Relaxed structures from a DFT study of Mo on Rh's site at the 1/2⟨110⟩ 60° dislocation in Rh (Fm-3m)

They can include metastable forms and reference structures, such as a clean host or a free molecule. Learned potentials proposed many of the starting structures, and made any amorphous part.

The defect in the dipole's cell (MoRh629), relaxed in PBEsol with the first 426 atoms held:
630
Lattice="40.6923 0 -0.6684 1.2043 26.2167 0.6924 0 0 8.0214" pbc="T T T"
Rh 39.639 9.877 -0.299
Rh 38.204 7.618 -0.202
Rh 35.098 9.699 -0.171
Rh 36.579 11.949 -0.233
Rh 33.527 14.043 -0.163
Rh 33.828 0.95 -0.06
Rh 35.337 3.162 -0.056
Rh 32.133 5.243 -0.098
Rh 36.815 5.379 -0.078
Rh 24.398 7.395 -0.107
Rh 29.011 7.377 -0.102
Rh 19.806 7.525 -0.113
Rh 33.62 7.463 -0.122
Rh 25.966 9.565 -0.075
Rh 30.534 9.587 -0.102
Rh 21.406 9.667 -0.066
Rh 27.502 11.751 -0.056
Rh 32.038 11.811 -0.119
Rh 38.6 1.124 0.007
Rh 40.088 3.338 0.003
Rh 22.964 11.813 -0.026
Rh 2.021 7.829 0.24
Rh 0.868 5.543 0.703
Rh 35.343 20.712 0.672
Rh 36.815 22.917 0.705
Rh 38.303 25.131 0.701
Rh 2.701 1.299 0.774
Rh 40.088 20.876 0.786
Rh 41.566 23.092 0.764
Rh 7.524 1.367 0.937
Rh 4.237 3.482 0.891
Rh 40.325 14.306 0.942
Rh 38.699 18.637 0.91
Rh 12.33 1.321 1.006
Rh 9.119 3.534 1.036
Rh 40.47 7.722 1.049
Rh 38.845 12.043 1.031
Rh 37.264 16.377 1.008
Rh 13.991 3.427 1.091
Rh 5.761 5.64 1.101
Rh 37.373 9.78 1.11
Rh 35.793 14.118 1.095
Rh 29.797 5.202 1.227
Rh 34.471 5.305 1.249
Rh 15.682 5.508 1.171
Rh 10.679 5.668 1.161
Rh 22.096 7.448 1.227
Rh 26.704 7.371 1.234
Rh 31.317 7.41 1.23
Rh 35.918 7.533 1.186
Rh 17.535 7.624 1.223
Rh 13.092 7.872 1.235
Rh 32.817 9.634 1.207
Rh 34.31 11.87 1.167
Rh 31.266 13.992 1.238
Rh 36.211 1.033 1.312
Rh 32.972 3.09 1.255
Rh 37.709 3.246 1.306
Rh 39.172 5.462 1.281
Rh 8.712 7.89 1.279
Rh 23.683 9.601 1.267
Rh 28.251 9.561 1.252
Rh 19.139 9.757 1.275
Rh 14.644 9.988 1.295
Rh 10.167 10.113 1.344
Rh 25.233 11.763 1.299
Rh 29.769 11.771 1.255
Rh 20.701 11.896 1.32
Rh 16.198 12.118 1.341
Rh 4.257 7.856 1.431
Rh 5.706 10.07 1.444
Rh 7.198 12.293 1.428
Rh 11.697 12.292 1.371
Rh 17.765 14.255 1.383
Rh 13.247 14.443 1.402
Rh 8.709 14.504 1.432
Rh 14.805 16.59 1.442
Rh 2.382 25.305 1.436
Rh 2.685 12.212 1.54
Rh 4.172 14.444 1.496
Rh 1.112 16.556 1.548
Rh 5.676 16.668 1.478
Rh 10.244 16.691 1.451
Rh 2.59 18.792 1.498
Rh 7.199 18.879 1.478
Rh 11.812 18.861 1.483
Rh 4.077 21.012 1.474
Rh 13.427 21.012 1.526
Rh 8.749 21.069 1.501
Rh 5.6 23.218 1.488
Rh 7.151 25.407 1.544
Rh 1.209 9.975 1.613
Rh 10.326 23.24 1.551
Rh 11.919 25.398 1.622
Rh 35.906 25.035 1.999
Rh 0.304 1.219 2.051
Rh 1.797 3.434 2.077
Rh 37.731 20.793 2.1
Rh 39.194 23.009 2.075
Rh 40.692 25.222 2.07
Rh 5.11 1.342 2.204
Rh 40.986 18.722 2.196
Rh 9.931 1.367 2.315
Rh 6.673 3.512 2.323
Rh 3.327 5.594 2.303
Rh 41.111 12.137 2.288
Rh 39.531 16.474 2.272
Rh 36.434 18.532 2.334
Rh 11.568 3.517 2.406
Rh 39.639 9.877 2.374
Rh 36.579 11.949 2.441
Rh 38.059 14.212 2.351
Rh 35.003 16.28 2.438
Rh 13.223 5.612 2.504
Rh 8.193 5.663 2.482
Rh 38.204 7.618 2.472
Rh 35.098 9.699 2.502
Rh 33.527 14.043 2.511
Rh 33.828 0.95 2.613
Rh 35.337 3.162 2.617
Rh 32.133 5.243 2.576
Rh 36.815 5.379 2.596
Rh 24.398 7.395 2.567
Rh 29.011 7.377 2.572
Rh 19.806 7.525 2.561
Rh 33.62 7.463 2.552
Rh 15.296 7.746 2.563
Rh 10.905 7.923 2.589
Rh 25.966 9.565 2.599
Rh 30.534 9.587 2.572
Rh 21.406 9.667 2.608
Rh 16.886 9.868 2.619
Rh 22.964 11.813 2.648
Rh 27.502 11.751 2.618
Rh 32.038 11.811 2.554
Rh 38.6 1.124 2.681
Rh 40.088 3.338 2.677
Rh 6.492 7.859 2.666
Rh 7.936 10.096 2.723
Rh 12.404 10.082 2.652
Rh 18.446 12.002 2.666
Rh 13.949 12.223 2.691
Rh 9.446 12.31 2.731
Rh 15.511 14.36 2.73
Rh 4.946 12.263 2.812
Rh 6.442 14.485 2.795
Rh 10.978 14.492 2.751
Rh 3.393 16.621 2.843
Rh 7.96 16.694 2.798
Rh 12.528 16.655 2.783
Rh 4.893 18.845 2.82
Rh 14.114 18.809 2.823
Rh 9.506 18.885 2.816
Rh 1.739 20.95 2.801
Rh 6.413 21.054 2.822
Rh 3.238 23.165 2.794
Rh 4.764 25.371 2.82
Rh 2.021 7.829 2.913
Rh 3.464 10.04 2.855
Rh 1.901 14.385 2.884
Rh 11.086 21.055 2.852
Rh 7.963 23.243 2.859
Rh 12.687 23.206 2.908
Rh 9.538 25.418 2.928
Rh 35.343 20.712 3.346
Rh 2.701 1.299 3.447
Rh 0.868 5.543 3.376
Rh 36.815 22.917 3.379
Rh 41.566 23.092 3.438
Rh 38.303 25.131 3.375
Rh 40.088 20.876 3.459
Rh 7.524 1.367 3.611
Rh 4.237 3.482 3.565
Rh 40.325 14.306 3.616
Rh 38.699 18.637 3.584
Rh 12.33 1.321 3.679
Rh 9.119 3.534 3.71
Rh 40.47 7.722 3.722
Rh 38.845 12.043 3.705
Rh 37.264 16.377 3.682
Rh 13.991 3.427 3.765
Rh 15.682 5.508 3.845
Rh 5.761 5.64 3.775
Rh 10.679 5.668 3.835
Rh 37.373 9.78 3.784
Rh 34.31 11.87 3.84
Rh 35.793 14.118 3.769
Rh 32.972 3.09 3.929
Rh 29.797 5.202 3.901
Rh 34.471 5.305 3.923
Rh 22.096 7.448 3.901
Rh 26.704 7.371 3.908
Rh 31.317 7.41 3.904
Rh 35.918 7.533 3.86
Rh 17.535 7.624 3.897
Rh 13.092 7.872 3.909
Rh 23.683 9.601 3.941
Rh 28.251 9.561 3.926
Rh 32.817 9.634 3.881
Rh 19.139 9.757 3.949
Rh 29.769 11.771 3.929
Rh 31.266 13.992 3.912
Rh 36.211 1.033 3.985
Rh 37.709 3.246 3.98
Rh 39.172 5.462 3.955
Rh 8.712 7.89 3.953
Rh 14.644 9.988 3.969
Rh 10.167 10.113 4.018
Rh 25.233 11.763 3.972
Rh 20.7 11.896 3.994
Rh 16.198 12.118 4.015
Rh 11.697 12.292 4.044
Rh 4.257 7.856 4.105
Rh 5.706 10.07 4.117
Rh 7.198 12.293 4.102
Rh 17.765 14.255 4.057
Rh 13.247 14.443 4.076
Rh 8.709 14.504 4.106
Rh 14.805 16.59 4.116
Rh 10.244 16.691 4.125
Rh 4.077 21.012 4.148
Rh 2.382 25.305 4.11
Rh 2.685 12.212 4.213
Rh 4.172 14.444 4.17
Rh 1.112 16.556 4.222
Rh 5.676 16.668 4.152
Rh 2.59 18.792 4.172
Rh 7.199 18.879 4.152
Rh 11.812 18.861 4.156
Rh 13.427 21.012 4.2
Rh 8.749 21.069 4.175
Rh 5.6 23.218 4.161
Rh 10.326 23.24 4.225
Rh 7.151 25.407 4.217
Rh 1.209 9.975 4.286
Rh 11.919 25.398 4.295
Rh 0.304 1.219 4.725
Rh 39.194 23.009 4.749
Rh 35.906 25.035 4.672
Rh 40.692 25.222 4.744
Rh 1.797 3.434 4.751
Rh 37.731 20.793 4.774
Rh 5.11 1.342 4.877
Rh 39.531 16.474 4.946
Rh 40.986 18.722 4.87
Rh 9.931 1.367 4.989
Rh 6.672 3.512 4.996
Rh 3.327 5.594 4.977
Rh 39.639 9.877 5.048
Rh 41.111 12.137 4.962
Rh 38.059 14.212 5.025
Rh 36.434 18.532 5.008
Rh 11.568 3.517 5.079
Rh 38.204 7.618 5.146
Rh 36.579 11.949 5.114
Rh 35.003 16.28 5.112
Rh 32.133 5.243 5.25
Rh 13.223 5.612 5.177
Rh 8.193 5.663 5.156
Rh 24.398 7.395 5.241
Rh 29.011 7.377 5.246
Rh 19.806 7.525 5.234
Rh 33.62 7.463 5.226
Rh 15.296 7.746 5.237
Rh 30.534 9.587 5.246
Rh 35.098 9.699 5.176
Rh 32.038 11.811 5.228
Rh 33.527 14.043 5.185
Rh 33.828 0.95 5.287
Rh 35.337 3.162 5.291
Rh 40.088 3.338 5.35
Rh 36.815 5.379 5.27
Rh 6.492 7.859 5.34
Rh 10.905 7.923 5.263
Rh 25.966 9.565 5.272
Rh 21.406 9.667 5.282
Rh 16.886 9.868 5.293
Rh 12.404 10.082 5.325
Rh 22.964 11.813 5.321
Rh 27.502 11.751 5.292
Rh 18.446 12.002 5.34
Rh 38.6 1.124 5.354
Rh 7.936 10.096 5.397
Rh 13.949 12.223 5.365
Rh 9.446 12.31 5.404
Rh 15.511 14.36 5.403
Rh 10.978 14.492 5.425
Rh 3.464 10.04 5.529
Rh 4.946 12.263 5.486
Rh 6.442 14.485 5.469
Rh 3.393 16.621 5.517
Rh 7.96 16.694 5.472
Rh 12.528 16.655 5.456
Rh 4.893 18.845 5.494
Rh 14.114 18.809 5.497
Rh 9.506 18.885 5.49
Rh 1.739 20.95 5.475
Rh 6.413 21.054 5.496
Rh 11.086 21.055 5.526
Rh 3.238 23.165 5.468
Rh 7.963 23.243 5.533
Rh 4.764 25.371 5.494
Rh 2.021 7.829 5.587
Rh 1.901 14.385 5.557
Rh 12.687 23.206 5.582
Rh 9.538 25.418 5.602
Rh 0.868 5.543 6.05
Rh 35.343 20.712 6.02
Rh 38.303 25.131 6.049
Rh 2.701 1.299 6.121
Rh 40.088 20.876 6.133
Rh 36.815 22.917 6.052
Rh 41.566 23.092 6.112
Rh 4.237 3.482 6.239
Rh 7.524 1.367 6.284
Rh 40.325 14.306 6.29
Rh 38.699 18.637 6.258
Rh 12.33 1.321 6.353
Rh 13.991 3.427 6.438
Rh 9.119 3.534 6.383
Rh 5.761 5.64 6.449
Rh 40.47 7.722 6.396
Rh 38.845 12.043 6.378
Rh 35.793 14.118 6.442
Rh 37.264 16.377 6.356
Rh 15.682 5.508 6.518
Rh 10.679 5.668 6.509
Rh 35.918 7.533 6.533
Rh 37.373 9.78 6.457
Rh 34.31 11.87 6.514
Rh 32.972 3.09 6.603
Rh 29.797 5.202 6.575
Rh 34.471 5.305 6.596
Rh 39.172 5.462 6.629
Rh 22.096 7.448 6.574
Rh 26.704 7.371 6.581
Rh 31.317 7.41 6.577
Rh 17.535 7.624 6.571
Rh 8.712 7.89 6.627
Rh 13.092 7.872 6.583
Rh 23.683 9.601 6.614
Rh 28.251 9.561 6.599
Rh 32.817 9.634 6.554
Rh 19.139 9.757 6.622
Rh 14.644 9.988 6.643
Rh 25.233 11.763 6.646
Rh 29.769 11.771 6.602
Rh 31.266 13.992 6.585
Rh 36.211 1.033 6.659
Rh 37.709 3.246 6.654
Rh 10.167 10.113 6.691
Rh 20.701 11.896 6.667
Rh 16.198 12.118 6.689
Rh 11.697 12.292 6.718
Rh 17.765 14.255 6.731
Rh 4.257 7.856 6.778
Rh 5.706 10.071 6.791
Rh 7.198 12.293 6.775
Rh 4.172 14.444 6.843
Rh 13.247 14.443 6.75
Rh 8.709 14.504 6.78
Rh 14.805 16.59 6.79
Rh 5.676 16.668 6.826
Rh 10.244 16.691 6.799
Rh 2.59 18.792 6.846
Rh 7.199 18.879 6.826
Rh 11.812 18.861 6.83
Rh 4.077 21.012 6.821
Rh 8.749 21.069 6.848
Rh 5.6 23.218 6.835
Rh 2.382 25.305 6.784
Rh 2.685 12.212 6.887
Rh 1.112 16.556 6.895
Rh 13.427 21.012 6.874
Rh 10.326 23.24 6.898
Rh 7.151 25.407 6.891
Rh 1.209 9.975 6.96
Rh 11.919 25.398 6.969
Rh 35.906 25.035 7.346
Rh 0.304 1.219 7.398
Rh 1.797 3.434 7.424
Rh 37.731 20.793 7.447
Rh 39.194 23.009 7.422
Rh 40.692 25.222 7.417
Rh 40.986 18.722 7.544
Rh 5.11 1.342 7.551
Rh 41.111 12.137 7.635
Rh 39.531 16.474 7.62
Rh 9.931 1.367 7.662
Rh 6.672 3.512 7.67
Rh 3.327 5.594 7.651
Rh 38.059 14.212 7.698
Rh 36.434 18.532 7.681
Rh 11.568 3.517 7.753
Rh 8.193 5.663 7.829
Rh 35.003 16.28 7.785
Rh 13.223 5.612 7.851
Rh 15.296 7.746 7.911
Rh 10.905 7.924 7.936
Rh 6.492 7.859 8.014
Rh 16.886 9.868 7.967
Rh 12.404 10.082 7.999
Rh 18.446 12.002 8.014
Rh 13.949 12.223 8.038
Rh 7.936 10.096 8.07
Rh 9.446 12.31 8.078
Rh 15.511 14.36 8.078
Rh 6.442 14.485 8.143
Rh 10.978 14.492 8.1
Rh 7.96 16.694 8.146
Rh 12.528 16.655 8.131
Rh 1.739 20.95 8.149
Rh 3.238 23.165 8.142
Rh 3.464 10.04 8.202
Rh 4.946 12.263 8.16
Rh 1.901 14.385 8.232
Rh 3.393 16.621 8.191
Rh 4.893 18.845 8.168
Rh 14.114 18.809 8.171
Rh 9.506 18.885 8.164
Rh 6.413 21.054 8.171
Rh 11.086 21.055 8.2
Rh 7.963 23.243 8.207
Rh 4.764 25.371 8.168
Rh 12.687 23.206 8.256
Rh 9.538 25.418 8.276
Rh 19.529 1.005 -0.282
Rh 29.062 0.849 -0.166
Rh 24.291 0.859 -0.246
Rh 25.885 3.018 -0.174
Rh 21.156 3.117 -0.211
Rh 22.784 5.245 -0.151
Rh 30.611 3.038 -0.111
Rh 27.462 5.188 -0.125
Rh 29.013 13.963 -0.051
Rh 24.514 13.963 0.005
Rh 26.043 16.144 0.032
Rh 23.114 18.381 0.139
Rh 27.496 18.371 0.101
Rh 25.558 20.586 0.211
Rh 30.453 20.618 0.278
Rh 27.075 22.725 0.331
Rh 22.257 22.822 0.274
Rh 23.889 24.928 0.363
Rh 28.685 24.886 0.44
Rh 31.981 22.774 0.487
Rh 33.512 24.957 0.602
Rh 17.131 1.116 1.04
Rh 26.672 0.836 1.12
Rh 21.903 0.931 1.082
Rh 23.524 3.052 1.141
Rh 18.779 3.205 1.115
Rh 34.19 18.426 1.136
Rh 31.448 0.886 1.229
Rh 28.247 3.013 1.191
Rh 25.124 5.202 1.198
Rh 20.436 5.312 1.18
Rh 32.746 16.214 1.195
Rh 26.765 13.947 1.32
Rh 28.273 16.163 1.327
Rh 22.261 14.032 1.359
Rh 23.804 16.166 1.398
Rh 19.324 16.388 1.431
Rh 29.717 18.399 1.385
Rh 25.297 18.323 1.468
Rh 20.913 18.511 1.486
Rh 16.403 18.731 1.489
Rh 18.138 20.852 1.538
Rh 22.986 20.635 1.555
Rh 28.024 20.604 1.571
Rh 24.646 22.727 1.606
Rh 19.8 22.944 1.616
Rh 15.055 23.141 1.587
Rh 29.568 22.745 1.738
Rh 26.28 24.887 1.737
Rh 21.486 25.022 1.688
Rh 16.687 25.248 1.657
Rh 32.89 20.66 1.752
Rh 31.106 24.916 1.848
Rh 34.414 22.822 1.972
Rh 24.286 0.856 2.428
Rh 19.521 1.007 2.392
Rh 14.732 1.227 2.363
Rh 16.392 3.313 2.441
Rh 29.062 0.85 2.507
Rh 25.884 3.016 2.499
Rh 21.156 3.116 2.464
Rh 22.784 5.246 2.524
Rh 27.461 5.187 2.549
Rh 18.072 5.403 2.511
Rh 30.611 3.038 2.562
Rh 29.013 13.963 2.622
Rh 30.504 16.185 2.607
Rh 31.954 18.397 2.618
Rh 24.514 13.963 2.679
Rh 20.013 14.137 2.709
Rh 26.043 16.142 2.707
Rh 21.565 16.266 2.755
Rh 17.071 16.499 2.775
Rh 23.114 18.379 2.817
Rh 27.495 18.374 2.771
Rh 18.673 18.631 2.827
Rh 25.553 20.588 2.895
Rh 20.531 20.751 2.88
Rh 15.774 20.941 2.871
Rh 17.424 23.05 2.935
Rh 30.461 20.612 2.954
Rh 27.106 22.725 3.013
Rh 22.217 22.825 2.96
Rh 23.88 24.926 3.041
Rh 19.08 25.141 3.009
Rh 14.3 25.339 2.98
Rh 28.689 24.887 3.114
Rh 31.987 22.774 3.162
Rh 33.514 24.959 3.277
Rh 21.902 0.93 3.739
Rh 17.131 1.116 3.716
Rh 26.673 0.838 3.797
Rh 23.524 3.052 3.816
Rh 18.779 3.205 3.79
Rh 34.19 18.426 3.811
Rh 31.449 0.887 3.903
Rh 28.248 3.013 3.865
Rh 25.124 5.202 3.871
Rh 20.436 5.312 3.851
Rh 32.746 16.214 3.869
Rh 26.765 13.946 3.993
Rh 22.261 14.031 4.033
Rh 28.273 16.162 4.002
Rh 23.804 16.166 4.072
Rh 19.324 16.388 4.104
Rh 25.299 18.321 4.128
Rh 29.718 18.395 4.057
Rh 20.912 18.511 4.162
Rh 16.404 18.731 4.163
Rh 23.002 20.642 4.215
Rh 28.025 20.601 4.244
Rh 18.137 20.851 4.213
Rh 19.799 22.941 4.276
Rh 15.056 23.14 4.259
Rh 16.687 25.248 4.333
Rh 32.889 20.66 4.427
Rh 24.654 22.741 4.359
Rh 29.569 22.744 4.398
Rh 26.284 24.891 4.404
Rh 21.484 25.021 4.359
Rh 31.107 24.916 4.522
Rh 34.414 22.822 4.646
Rh 14.732 1.227 5.037
Rh 24.292 0.862 5.102
Rh 19.528 1.005 5.066
Rh 21.156 3.117 5.14
Rh 16.392 3.313 5.115
Rh 29.063 0.85 5.18
Rh 25.885 3.018 5.172
Rh 30.612 3.039 5.236
Rh 22.784 5.245 5.198
Rh 27.462 5.188 5.223
Rh 18.074 5.402 5.184
Rh 29.013 13.963 5.296
Rh 30.504 16.184 5.281
Rh 31.953 18.399 5.293
Rh 24.514 13.962 5.354
Rh 20.013 14.137 5.383
Rh 26.043 16.143 5.382
Rh 21.565 16.266 5.428
Rh 17.07 16.498 5.449
Rh 27.497 18.37 5.444
Rh 23.114 18.384 5.492
Rh 18.673 18.631 5.5
Rh 15.776 20.943 5.545
Rh 25.563 20.586 5.567
Rh 30.453 20.615 5.628
Rh 20.54 20.751 5.555
Rh 22.248 22.825 5.639
Rh 17.43 23.05 5.611
Rh 27.072 22.728 5.698
Rh 23.892 24.927 5.728
Rh 19.085 25.136 5.683
Rh 14.301 25.338 5.653
Rh 31.976 22.773 5.837
Rh 28.69 24.889 5.788
Rh 33.509 24.956 5.951
Rh 21.915 0.915 6.42
Rh 17.132 1.115 6.388
Rh 26.689 0.853 6.472
Rh 23.524 3.049 6.489
Rh 28.249 3.015 6.538
Rh 18.78 3.205 6.463
Rh 25.124 5.202 6.545
Rh 20.436 5.313 6.526
Rh 32.746 16.215 6.543
Rh 34.19 18.426 6.484
Rh 31.447 0.885 6.577
Rh 26.765 13.945 6.667
Rh 22.261 14.033 6.707
Rh 23.806 16.173 6.746
Rh 28.273 16.16 6.675
Rh 29.717 18.395 6.732
Rh 19.322 16.384 6.778
Rh 25.301 18.332 6.808
Rh 20.907 18.5 6.833
Rh 16.405 18.732 6.837
Rh 28.021 20.593 6.915
Rh 23.024 20.651 6.897
Rh 18.146 20.854 6.887
Rh 15.053 23.14 6.934
Mo 24.65 22.705 6.99
Rh 19.83 22.941 6.956
Rh 21.484 25.026 7.035
Rh 16.687 25.247 7.006
Rh 32.889 20.661 7.1
Rh 29.532 22.744 7.079
Rh 26.27 24.884 7.08
Rh 31.095 24.912 7.196
Rh 34.416 22.822 7.32
Rh 14.731 1.227 7.71
Rh 16.392 3.313 7.789
Rh 18.074 5.402 7.858
Rh 30.504 16.185 7.954
Rh 31.953 18.399 7.967
Rh 20.013 14.136 8.057
Rh 21.565 16.265 8.102
Rh 17.071 16.499 8.123
Rh 18.673 18.631 8.174
Rh 20.536 20.749 8.226
Rh 15.777 20.943 8.218
Rh 17.431 23.05 8.281
Rh 14.301 25.338 8.327
Rh 19.086 25.137 8.355
